Relaxed surfaces of Ta2Hf2Zr3ZnO16 (P21)

Miller indices refer to the conventional cell with roughly a = 10.1 Å, b = 9.9 Å, c = 5.2 Å, beta = 90.1°. A slab's termination, or an adsorbate's site, needn't be the most stable one. Unless it was free, the lattice is the bulk crystal's, which may come from another functional.

A (22-1) slab (16 Hf, 128 O, 16 Ta, 8 Zn and 24 Zr atoms), relaxed in r2SCAN with the first 77 atoms held:
192
Lattice="14.1416 0 0 -6.9846 12.5748 0 0 0 26.3039" pbc="T T F"
O 10.734 0.027 11.057
O 3.646 0.149 11.052
O 0.068 6.337 11.086
O 7.211 6.408 11.156
O -3.375 8.472 11.403
O 7.155 2.168 11.465
Ta -0.18 4.343 11.515
Hf 6.956 4.267 11.54
Zr -3.514 10.539 11.52
Zr 1.773 1.048 11.644
Zr 8.841 1.059 11.649
Zn -1.718 7.448 11.582
Hf 3.437 10.516 11.633
Ta 5.123 1.443 11.655
Hf 12.256 1.446 11.737
Ta 5.351 7.298 11.691
Hf 8.862 7.732 11.705
Zn 3.451 4.465 11.825
Zr 1.684 7.701 11.827
Zr 7.142 10.792 11.849
Ta 10.696 4.517 11.861
O 3.469 6.694 11.935
Zr 0.074 10.801 11.858
O 13.888 0.287 12.016
O 3.37 2.304 12.206
O 6.926 8.602 12.267
O 10.419 2.474 12.374
O -0.189 8.785 12.417
O -5.125 11.6 12.528
O -1.063 12.469 12.452
O -1.618 5.289 12.621
O 5.521 5.389 12.608
O 9.608 6.041 12.621
O 1.939 11.712 12.613
O 1.337 4.574 12.663
O 5.133 10.816 12.766
O -0.773 2.799 12.913
O 2.745 9.085 12.952
O 7.815 4.009 13.352
O -2.885 10.172 13.439
O 5.433 2.249 13.527
O 8.586 1.357 13.741
O 0.906 7.042 13.747
O 5.143 7.714 13.733
O 9.064 8.494 13.708
O 11.642 0.669 13.755
O 1.546 1.476 13.786
O -1.993 7.692 13.795
O 10.727 4.33 13.983
O 3.639 4.452 13.978
O 0.061 10.64 14.012
O 7.205 10.711 14.082
O 3.603 0.201 14.329
Zr 3.464 2.268 14.446
O 7.148 6.472 14.391
Ta -0.186 8.647 14.441
Hf 6.949 8.571 14.466
Zn -1.725 11.752 14.508
Hf 10.415 2.245 14.558
Zr 1.766 5.351 14.57
Zr 8.834 5.363 14.575
Ta 5.116 5.747 14.581
Ta 5.344 11.602 14.617
Hf -5.286 12.035 14.631
Hf -1.892 5.75 14.663
Zr -0.022 2.521 14.775
Zr 7.052 2.529 14.784
Ta -3.452 8.82 14.787
Zn 3.444 8.768 14.751
Zr 1.677 12.005 14.753
O -0.26 4.591 14.942
O 3.462 10.998 14.861
O 3.363 6.607 15.132
O 13.903 0.331 15.193
O 6.789 0.514 15.343
O -3.729 6.778 15.3
O 5.915 4.198 15.378
O 0.895 7.862 7.545
O 11.202 1.587 7.683
O 1.764 5.157 7.829
O -1.727 6.179 7.776
O -6.13 11.077 7.825
O 4.737 4.623 7.944
O 8.63 5.545 7.929
O 2.009 12.437 7.874
O 0.502 1.685 7.962
O 6.988 2.266 8.007
O -3.346 8.714 8.015
O 5.237 11.673 7.956
O -1.763 11.782 7.981
O 3.775 8.33 8.108
O 10.627 4.141 8.426
O 6.864 8.484 8.444
O 0.128 10.392 8.416
Ta 14.05 0.014 8.637
O 3.53 2.248 8.599
Zr 10.646 6.217 8.585
Hf 0.09 12.548 8.59
Hf 3.387 6.099 8.725
Zr -0.008 6.507 8.715
Zr 1.87 9.116 8.703
Zr -5.169 9.532 8.722
Ta 10.62 0.255 8.766
Zn 12.177 2.982 8.8
Ta 5.366 3.083 8.823
Zr 1.614 3.372 8.83
Hf 8.774 3.485 8.813
Hf 5.169 9.74 8.82
Ta -1.814 9.868 8.796
Zn 3.772 0.229 8.96
Zr 7.212 6.534 8.997
O -3.631 10.757 9.317
O -0.189 4.396 9.419
O 6.946 4.361 9.405
O 3.408 10.678 9.415
O -1.062 8.219 9.451
O 8.983 7.452 9.579
O 5.583 1.138 9.729
O 12.657 1.079 9.72
O 9.44 1.756 9.688
O 1.992 7.295 9.742
O 5.169 6.534 9.825
O 1.299 0.074 9.908
O 2.834 4.637 10.013
O 6.357 10.914 10.031
O 0.764 12.244 10.421
O -2.963 5.877 10.489
O -1.579 10.495 10.629
O 0.949 2.739 10.78
O 5.131 3.423 10.772
O 9.048 4.19 10.764
O 4.699 8.929 10.823
O 1.583 9.584 10.787
O 8.704 9.744 10.805
O 12.128 3.422 10.868
O 1.882 3.328 15.497
O -1.604 9.54 15.544
O 5.498 9.645 15.513
O -4.579 10.312 15.527
O 12.147 2.59 15.647
O 8.917 3.461 15.593
O 1.338 8.886 15.593
O -0.71 7.082 15.833
O 9.831 0.85 15.871
O 4.062 1.956 16.326
O 7.728 8.439 16.3
O 5.407 6.519 16.453
O -2.081 11.941 16.538
O 8.539 5.75 16.606
O 5.193 11.838 16.618
O 1.774 0.032 16.667
O -2.44 4.992 16.673
O 1.538 5.637 16.696
O 1.117 11.35 16.655
O 3.584 8.684 16.765
O 0.099 2.312 16.94
O -3.422 8.676 16.921
O 6.897 2.476 17.017
Hf 13.846 0.218 17.289
Zr 3.325 6.575 17.253
Zn 5.396 3.753 17.442
Ta 6.913 0.347 17.51
Ta -1.757 3.271 17.46
Hf 1.661 3.602 17.544
Zr 1.751 9.583 17.504
Zr -5.215 9.736 17.528
Ta 5.069 9.881 17.473
Hf -1.863 10.226 17.548
Ta 3.609 0.618 17.647
Hf -3.642 6.596 17.611
Zr 8.591 3.965 17.706
Zr -0.139 6.833 17.733
Zr 7.107 6.904 17.734
Zn 10.337 0.939 17.778
O 3.608 4.58 17.781
O 10.544 2.971 17.944
O -0.202 8.905 17.876
O 7.08 10.801 17.915
O 12.39 1.34 18.23
O -0.211 4.372 18.239
O 6.819 4.954 18.348
O 1.879 7.525 18.348
O -3.685 11.043 18.302
O 8.459 0.831 18.373
O 2.427 1.939 18.443
O 5.757 8.386 18.397
O 3.56 10.512 18.372
O 5.201 1.03 18.514
O 8.815 7.924 18.484
O -1.929 6.88 18.552
O -0.574 11.381 18.56
O 9.631 5.252 18.778

A (100) slab (8 Hf, 64 O, 8 Ta, 4 Zn and 12 Zr atoms), relaxed in r2SCAN:
96
Lattice="5.204 0 0 0 9.9289 0 0 0 35.2329" pbc="T T F"
O 0.239 9.875 7.611
O 3.153 4.823 7.715
O 0.386 6.771 8.292
O 3.017 7.715 8.346
Zr 4.349 1.117 8.811
Ta 3.888 6.089 8.815
Zr 1.229 8.537 8.769
Zn 1.812 3.777 8.86
O 0.748 2.181 9.363
O 3.373 2.79 9.669
O 2.626 0.178 9.811
O 5.057 4.764 10.059
O 2.49 5.221 10.149
O 5.14 9.75 10.131
O 4.445 7.06 10.761
O 1.803 7.877 10.797
Hf 1.214 1.219 11.205
Ta 3.723 3.849 11.297
Hf 1.024 6.086 11.325
Zr 3.613 8.786 11.277
O 4.63 2.212 11.944
O 2.011 2.948 11.928
O 2.573 0.291 12.511
O 5.093 4.772 12.584
O 2.651 5.232 12.58
O 0.131 9.76 12.593
O 0.591 7.163 13.268
O 3.148 7.94 13.265
Hf 4.104 1.156 13.834
Zr 1.48 3.829 13.862
Hf 4.037 6.183 13.949
Ta 1.466 8.825 13.885
O 3.283 2.927 14.396
O 0.648 2.097 14.513
O 2.516 0.335 14.988
O 0.033 4.771 15.118
O 2.511 5.217 15.131
O 5.166 9.73 15.065
O 1.814 7.905 15.61
O 4.47 7.037 15.777
Ta 1.148 1.065 16.331
Zr 3.69 3.828 16.363
Zr 1.053 6.182 16.422
Zn 3.756 8.724 16.435
O 1.982 2.709 16.842
O 4.637 2.068 16.894
O 2.574 0.177 17.52
O 0.137 9.753 17.573
O 5.031 4.788 17.659
O 2.593 5.141 17.713
O 0.53 7.033 18.339
O 3.185 7.674 18.391
Zr 4.115 1.218 18.811
Zn 1.412 3.76 18.798
Ta 4.02 6.03 18.902
Zr 1.477 8.792 18.87
O 0.698 2.072 19.456
O 3.354 2.94 19.623
O 2.657 0.252 20.102
O 5.134 9.735 20.115
O 0.002 4.766 20.168
O 2.651 5.3 20.245
O 4.519 7.061 20.72
O 1.885 7.892 20.837
Hf 1.131 1.219 21.284
Ta 3.701 3.861 21.348
Hf 1.063 6.12 21.399
Zr 3.688 8.794 21.371
O 4.576 2.199 21.965
O 2.019 2.975 21.968
O 5.037 4.795 22.64
O 0.075 9.736 22.649
O 2.517 0.267 22.653
O 2.595 5.256 22.722
O 0.538 7.177 23.289
O 3.157 7.913 23.304
Hf 4.144 1.122 23.908
Ta 1.445 8.814 23.936
Zr 1.555 3.822 23.956
Hf 3.954 6.183 24.028
O 3.365 2.912 24.436
O 0.722 2.096 24.472
O 2.677 0.257 25.084
O 0.027 4.786 25.102
O 0.111 9.729 25.174
O 2.541 5.142 25.422
O 1.794 7.755 25.564
O 4.419 7.146 25.87
Ta 1.28 1.125 26.418
Zr 0.819 6.082 26.422
Zn 3.356 8.741 26.373
Zr 3.939 3.573 26.464
O 4.781 1.807 26.941
O 2.151 2.751 26.887
O 2.015 9.787 27.518
O 4.929 4.911 27.622

A (22-1) slab (16 Hf, 128 O, 16 Ta, 8 Zn and 24 Zr atoms), relaxed in r2SCAN with the first 79 atoms held:
192
Lattice="14.1416 0 0 -6.9846 12.5748 0 0 0 26.7427" pbc="T T F"
O -1.822 7.378 11.246
O 2.1 8.158 11.221
O 4.678 0.333 11.268
O 1.622 1.021 11.253
O 8.723 1.14 11.298
O 8.083 6.707 11.26
O 5.184 7.356 11.308
O 3.762 3.995 11.496
O 10.816 4.117 11.491
O 7.238 10.305 11.525
O 0.24 10.376 11.595
O 3.796 12.44 11.842
O 0.184 6.136 11.904
Zr 10.641 1.932 11.959
Hf -0.015 8.235 11.979
Ta 6.991 8.311 11.954
Zn 5.453 11.416 12.021
Hf 3.45 1.909 12.071
Zr 1.869 5.027 12.088
Zr 8.943 5.015 12.083
Ta -1.849 5.411 12.094
Ta -1.62 11.266 12.13
Hf 1.891 11.699 12.144
Hf 5.285 5.414 12.176
Zr 0.087 2.193 12.297
Zr 7.155 2.185 12.288
Zn -3.52 8.432 12.264
Ta 3.725 8.484 12.299
Zr -5.287 11.669 12.266
O -3.502 10.662 12.374
O 6.917 4.255 12.455
O 10.54 6.271 12.644
O -0.046 12.57 12.706
O 3.448 6.442 12.813
O 13.966 0.178 12.856
O -1.049 3.862 12.891
O 9.03 2.993 12.967
O -1.45 9.356 13.047
O 1.952 3.105 13.051
O 8.508 8.541 13.101
O 5.553 9.257 13.06
O 2.637 10.009 13.06
O 5.147 2.209 13.205
O 2.758 0.478 13.391
O 6.398 6.766 13.352
O 0.843 7.976 13.791
O 11.27 1.565 13.878
O -1.538 6.217 13.966
O 2.093 12.462 14.147
O 4.671 4.636 14.193
O 1.615 5.324 14.179
O 8.716 5.444 14.224
O -6.065 11.01 14.185
O -1.828 11.682 14.172
O 5.178 11.66 14.234
O 3.756 8.298 14.422
O -3.332 8.42 14.417
O 0.075 2.033 14.451
O 7.218 2.104 14.521
O 10.774 4.169 14.768
O 0.177 10.44 14.83
Ta 13.969 0.04 14.879
Zn -1.711 3.145 14.947
Zr 10.634 6.236 14.885
Hf -0.022 12.538 14.905
Hf 3.444 6.212 14.997
Zr 1.863 9.33 15.013
Zr 8.937 9.319 15.009
Ta -1.855 9.714 15.02
Ta 5.357 2.995 15.056
Hf 8.869 3.428 15.07
Hf 5.278 9.717 15.102
Zn 3.458 0.161 15.19
Ta 10.703 0.213 15.225
Zr 1.691 3.398 15.192
Zr 0.08 6.497 15.223
Zr 7.148 6.489 15.214
O 3.475 2.391 15.3
O 6.911 8.559 15.381
O -1.457 10.437 7.972
O -6.091 11.882 7.978
O 4.217 5.568 8.122
O 8.046 2.478 8.317
O 2.028 3.82 8.331
O 8.97 9.217 8.277
O 5.463 10.161 8.305
O 10.868 0.139 8.423
O 5.265 3.094 8.402
O 7.665 5.634 8.418
O 0.028 6.146 8.449
O -2.475 8.235 8.373
O 1.681 9.454 8.393
O 12.382 3.164 8.453
O -3.2 12.401 8.542
O 0.146 1.793 8.882
O 3.688 8.096 8.93
Hf -3.304 10.143 8.94
Hf 0.107 3.924 9.033
O 6.936 0.024 9.08
Ta 7.094 3.993 9.083
Zr 3.655 10.171 9.051
Zr 7.251 10.47 9.141
Zr 1.901 0.513 9.152
Zr 8.991 0.864 9.182
Ta 12.353 1.234 9.248
Ta 3.648 4.24 9.213
O 10.648 6.056 9.205
Zn 5.258 6.938 9.216
Hf 1.796 7.479 9.227
Zr 0.002 10.479 9.192
Hf 5.201 1.177 9.254
Ta -1.606 6.931 9.296
Zr 8.92 7.447 9.293
Zn 10.871 4.116 9.386
O 10.532 2.107 9.816
O -0.068 8.275 9.832
O 3.431 2.109 9.893
O 7.023 8.367 9.884
O 2.084 11.439 10.011
O 6.138 12.205 9.956
O -1.363 5.051 10.226
O 5.671 5.063 10.179
O 2.468 5.725 10.158
O -4.928 11.3 10.183
O 8.468 4.025 10.397
O -1.886 10.402 10.421
O 6.317 2.364 10.541
O -4.113 8.616 10.458
O 0.785 3.638 10.893
O 4.222 9.825 10.986
O 12.582 1.891 11.119
O -3.648 10.543 15.639
O 6.886 4.302 15.688
O 3.509 10.747 15.818
O -0.081 4.572 15.859
O -1.09 8.176 15.864
O 12.537 0.867 16.021
O 5.496 1.025 15.99
O 9.588 1.73 16.006
O 9.087 7.244 15.989
O 1.292 0.369 16.103
O 5.172 6.587 16.145
O 1.94 7.452 16.078
O 2.855 4.827 16.338
O 6.512 11.039 16.312
O -2.828 5.814 16.816
O 0.753 12.423 16.767
O -1.595 10.476 16.963
O 5.187 3.213 17.113
O 12.331 3.252 17.083
O 8.998 4.042 17.144
O 1.598 9.765 17.088
O 1.068 2.866 17.203
O 8.725 9.483 17.153
O 3.567 0.046 17.272
O 4.894 9.037 17.283
O 10.677 0.088 17.379
O 7.289 6.271 17.457
O -0.063 6.48 17.514
Zr -3.735 10.569 17.694
Hf 6.855 4.183 17.758
Ta 5.009 1.284 17.91
Hf 12.18 1.461 17.934
Ta -0.061 4.534 17.882
Ta 5.418 7.188 17.944
Zn -1.539 7.945 17.874
Zr 1.66 1.075 17.986
Zr 8.874 1.141 17.976
Hf 8.91 7.522 18.003
Ta 10.78 4.524 18.104
Hf 3.534 10.618 18.067
Zn 3.308 4.873 18.235
Zr 1.668 8.002 18.178
Zr 6.939 10.436 18.151
Zr 0.108 10.923 18.177
O -3.361 8.577 18.298
O 7.127 2.236 18.397
O 3.576 6.927 18.391
O -5.425 11.489 18.648
O 10.485 2.461 18.726
O 5.411 5.295 18.727
O -0.228 1.105 18.757
O 3.487 1.934 18.807
O 7.02 8.339 18.758
O -0.103 8.954 18.839
O 1.437 4.79 18.925
O 5.275 11.135 18.946
O -1.197 12.423 18.866
O 9.744 5.868 18.963
O 1.835 11.909 18.956
O -1.625 4.679 19.051
O 2.756 9.236 19.249

A (221) slab (16 Hf, 128 O, 16 Ta, 8 Zn and 24 Zr atoms), relaxed in r2SCAN with the first 78 atoms held:
192
Lattice="14.1416 0 0 6.9577 12.5897 0 0 0 26.4499" pbc="T T F"
O 10.688 2.143 11.027
O 7.073 8.499 11.014
O 15.668 4.982 11.185
O 19.057 11.294 11.217
O 8.59 5.101 11.258
O 12.054 11.318 11.315
Hf 8.751 2.986 11.629
O 5.01 7.291 11.552
Ta 5.321 9.328 11.612
Hf 12.329 9.251 11.639
O 8.55 0.843 11.658
Zr 1.788 2.884 11.702
Ta 3.659 0.106 11.786
Zn 5.19 3.205 11.847
Zr 3.392 6.019 11.755
Zr 10.465 6.03 11.759
Ta 13.882 12.31 11.752
Zn 6.986 12.362 11.788
Hf 10.664 0.11 11.866
Hf 14.17 6.333 11.936
Zr 6.979 6.429 11.873
Ta 12.263 3.159 12.027
Zr 8.67 9.483 11.975
Zr 15.744 9.475 11.966
O 9.099 11.544 11.995
O 12.474 5.169 12.075
O 5.465 1.058 12.436
O 12.471 1.107 12.392
O 8.898 7.335 12.366
O 15.998 7.421 12.46
O 6.797 10.366 12.592
O 14.145 3.155 12.678
O 10.402 3.984 12.657
O 3.404 4.075 12.697
O 13.851 10.406 12.708
O 10.696 9.418 12.819
O 16.764 11.111 12.774
O 6.35 4.781 12.921
O 2.566 1.342 13.022
O 12.943 7.661 13.105
O 18.663 9.158 13.345
O 8.006 2.758 13.538
O 11.209 11.965 13.737
O 10.466 0.953 13.79
O 14.862 5.634 13.752
O 3.655 6.242 13.834
O 6.84 7.3 13.752
O 14.159 12.586 13.84
O 14.25 0.215 13.937
O 10.681 6.449 13.949
O 12.092 3.01 14.14
O 15.662 9.288 14.108
O 5.09 3.034 14.237
O 8.584 9.407 14.181
Ta 12.498 1.044 14.534
O 19.145 11.597 14.474
Hf 5.364 0.967 14.561
O 8.543 5.149 14.581
Zr 15.923 7.19 14.625
Hf 8.745 7.292 14.551
Ta 6.918 4.026 14.675
Zn 14.163 4.078 14.71
Ta 3.652 4.412 14.709
Zr 10.459 10.336 14.681
Zr 17.527 10.325 14.677
Hf 10.658 4.416 14.789
Zn 5.183 7.511 14.77
Zr 6.973 10.735 14.795
Zr 1.706 1.2 14.898
Zr 8.78 1.192 14.888
O 2.135 3.26 14.917
Ta 12.256 7.465 14.949
Hf 14.163 10.639 14.859
O 12.467 9.475 14.997
O 12.464 5.413 15.315
O 8.891 11.641 15.288
O 5.458 5.364 15.358
O 15.992 11.727 15.383
O 4.474 0.341 7.609
O 14.041 11.115 7.635
O 14.941 6.691 7.766
O 10.576 9.947 7.775
O 11.212 3.404 7.866
O 7.717 9.583 7.943
Zn 12.19 11.228 7.872
O 3.422 4.862 7.96
O 1.5 0.726 8.069
O 14.109 3.903 8.071
O 6.967 4.422 8.056
O 17.663 10.601 8.139
O 8.774 0.877 8.19
O 12.208 7.07 8.184
O 4.914 7.043 8.29
O 9.444 7.041 8.446
O 12.445 0.761 8.565
O 5.077 2.889 8.624
Hf 12.351 4.793 8.722
Ta 5.164 5.1 8.679
O 15.571 9.067 8.724
Zr 8.694 11.048 8.658
Hf 15.586 11.317 8.662
Zr 3.448 1.435 8.78
Zn 6.774 8.181 8.829
Zr 10.434 1.845 8.861
Zr 15.769 5.106 8.903
Ta 13.969 7.795 8.939
Ta 10.719 8.409 8.879
Hf 14.295 1.945 8.961
Zr 6.935 2.167 8.992
Hf 17.577 8.442 8.983
Zr 8.592 5.272 9.096
Ta 19.081 11.482 9.228
O 8.875 3.138 9.417
O 12.541 9.273 9.386
O 1.888 3.065 9.489
O 5.265 9.443 9.476
O 6.892 11.539 9.6
O 6.976 6.324 9.672
O 16.788 6.785 9.834
O 17.416 12.427 9.818
O 10.711 5.163 9.896
O 13.809 6.032 9.867
O 10.119 12.302 9.881
O 6.538 0.487 9.987
O 9.508 9.514 10.056
O 12.848 3.273 10.177
O 4.714 4.899 10.476
O 15.012 11.016 10.602
O 14.785 1.351 10.813
O 6.859 2.995 10.829
O 11.219 7.673 10.785
O 3.688 1.903 10.893
O 14.181 8.24 10.941
O 17.452 9.218 10.868
O 13.985 2.03 15.552
O 6.871 2.145 15.627
O 14.144 7.429 15.574
O 10.445 8.223 15.609
O 17.493 8.441 15.625
O 3.719 1.154 15.737
O 9.825 2.822 15.719
O 6.365 9.041 15.806
O 16.67 5.646 15.93
O 12.835 11.937 16.011
O 11.689 1.028 16.238
O 8.147 7.106 16.454
O 4.167 3.665 16.662
O 7.29 4.36 16.664
O 14.283 4.433 16.682
O 14.737 9.973 16.715
O 10.544 10.557 16.744
O 17.918 10.618 16.73
O 6.837 11.506 16.737
O 10.518 5.214 16.765
O 1.657 1.021 17.094
O 8.625 1.049 17.081
O 5.022 7.287 17.112
O 12.234 7.368 17.119
Ta 12.678 5.291 17.345
Zn 14.399 8.211 17.446
Hf 8.829 11.509 17.381
Zr 3.528 1.969 17.62
Hf 5.296 5.238 17.625
Ta 6.787 8.269 17.581
Ta 17.782 8.857 17.624
Zr 10.446 2.061 17.665
Zr 14.233 2.358 17.664
Hf 7.142 2.578 17.722
Hf 10.666 8.608 17.719
Zr 15.923 11.502 17.699
Zn 19.317 12.159 17.699
O 16.236 7.544 17.822
O 12.198 3.514 17.944
Zr 16.018 5.409 17.865
Zr 8.808 5.584 17.862
O 8.422 9.479 17.927
Ta 12.291 11.705 17.868
O 5.474 1.245 17.961
O 1.865 3.231 18.354
O 8.992 3.39 18.434
O 10.453 12.41 18.437
O 10.535 0.217 18.457
O 13.965 6.002 18.535
O 6.973 6.552 18.521
O 5.396 9.257 18.499
O 13.398 0.98 18.621
O 11.99 9.891 18.574
O 14.024 11.807 18.57
O 3.632 5.436 18.676
O 9.877 7.045 18.681
O 6.035 3.776 18.795
O 16.688 9.931 18.753

A (20-1) slab (12 Hf, 96 O, 12 Ta, 6 Zn and 18 Zr atoms), relaxed in r2SCAN:
144
Lattice="9.9289 0 0 0 14.4688 0 0 0 27.8341" pbc="T T F"
O 8.439 7.209 7.237
O 8.622 13.747 7.454
Zn 8.742 1.11 8.43
O 6.906 11.738 8.426
O 7.342 4.487 8.55
Zr 8.894 5.679 8.503
Zr 8.723 8.673 8.497
O 9.71 10.813 8.499
O 0.654 0.718 8.617
O 0.407 4.049 8.561
Ta 8.573 12.503 8.72
O 0.494 7.369 8.759
O 7.085 1.696 9.152
O 6.864 9.159 9.152
O 7.832 7.02 9.764
Zr 6.326 3.648 10.005
Hf 6.034 10.944 10.075
O 5.345 5.897 10.195
Hf 1.043 10.831 10.241
O 0.193 12.807 10.171
O 7.821 13.669 10.183
O 4.911 2.101 10.267
Ta 0.961 3.815 10.3
O 4.846 9.266 10.292
O 5.115 12.958 10.268
Hf 6.105 0.381 10.398
Hf 0.966 0.457 10.448
O 2.577 4.798 10.386
Ta 6.075 7.704 10.417
O 9.567 9.129 10.428
O 2.799 11.812 10.408
O 9.609 2.118 10.536
O 9.797 5.489 10.511
Zr 0.949 7.466 10.671
O 2.11 9.129 10.832
O 2.159 2.094 10.855
O 7.806 11.078 11.018
O 7.712 3.591 11.388
Ta 3.771 12.708 11.807
Zr 3.833 5.59 11.873
O 4.669 0.226 11.985
O 5.135 3.939 11.985
O 4.686 7.476 12.015
O 7.036 8.297 11.987
Zn 3.706 9.391 12.003
O 5.225 11.195 12.035
Zr 8.731 12.757 11.967
O 7.125 1.07 12.069
Zr 3.823 2.253 12.071
O 0.2 11.109 12.101
O 2.158 13.828 12.063
O 9.656 0.306 12.203
Zn 8.716 5.513 12.189
O 0.188 3.803 12.259
O 1.988 6.556 12.319
Zr 8.748 9.418 12.347
Ta 8.764 2.199 12.356
O 9.631 7.504 12.363
O 2.866 11.127 12.948
O 6.998 12.931 12.945
O 2.83 3.869 13.01
O 7.007 5.708 12.999
Hf 6.073 0.159 13.736
O 7.648 10.419 13.705
Zr 6.124 7.425 13.766
O 4.698 12.997 13.764
Hf 1.156 0.088 13.9
O 2.846 1.259 13.884
O 5.159 2.186 13.876
Hf 6.121 4.127 13.934
Ta 0.992 7.371 13.934
O 0.26 9.279 13.92
O 5.225 9.405 13.914
Ta 5.956 11.313 13.9
O 9.675 12.874 13.87
O 0.194 2.03 13.958
O 7.81 2.957 13.95
O 4.71 5.81 13.964
Hf 1.109 4.057 14.098
O 9.663 5.688 14.07
O 2.684 8.265 14.129
Zr 1.16 11.26 14.068
O 7.794 0.346 14.824
O 2.043 12.976 14.835
O 2.034 5.754 14.889
O 7.83 7.557 14.886
Ta 3.8 2.017 15.478
Zr 3.784 9.266 15.488
O 4.667 11.181 15.471
O 6.953 12.128 15.515
O 5.152 0.413 15.575
O 4.692 3.909 15.631
Zn 3.752 13.172 15.645
O 5.164 7.575 15.733
O 0.171 0.276 15.849
Zr 8.787 1.962 15.763
O 2.161 3.146 15.765
O 9.633 3.989 15.849
O 7.122 4.856 15.771
O 0.261 7.49 15.799
Zn 8.67 9.293 15.831
O 2.072 10.388 15.848
O 9.651 11.209 15.819
Zr 3.766 5.928 15.868
Ta 8.735 5.976 16.027
Zr 8.797 13.094 15.961
O 2.747 0.625 16.446
O 2.841 7.607 16.816
O 7.124 2.121 16.979
O 7.074 9.556 17.002
Zr 5.914 11.219 17.163
O 4.645 2.097 17.298
O 4.833 13.195 17.323
Hf 1.141 3.835 17.437
Hf 5.931 3.759 17.386
O 7.763 6.872 17.426
O 4.602 9.556 17.407
Ta 1.11 10.98 17.417
O 7.542 13.887 17.448
Ta 5.926 0.401 17.534
O 9.811 9.418 17.543
O 9.876 2.115 17.567
O 0.151 5.726 17.566
Hf 6.007 7.854 17.593
O 0.381 12.787 17.639
O 2.857 5.015 17.651
O 5.157 5.877 17.663
Zr 1.361 0.568 17.829
Hf 1.069 7.74 17.759
O 2.868 11.664 18.07
O 2.121 2.52 18.682
O 1.9 9.526 18.682
Ta 3.608 6.181 19.114
O 5.458 11.316 19.075
O 5.618 3.498 19.217
O 5.371 0.166 19.273
O 4.746 7.872 19.335
Zr 3.759 10.011 19.338
Zr 3.93 13.005 19.331
O 2.377 14.198 19.285
Zn 3.777 3.105 19.404
O 1.942 6.946 19.408
O 3.657 4.938 20.38
O 3.474 11.476 20.597
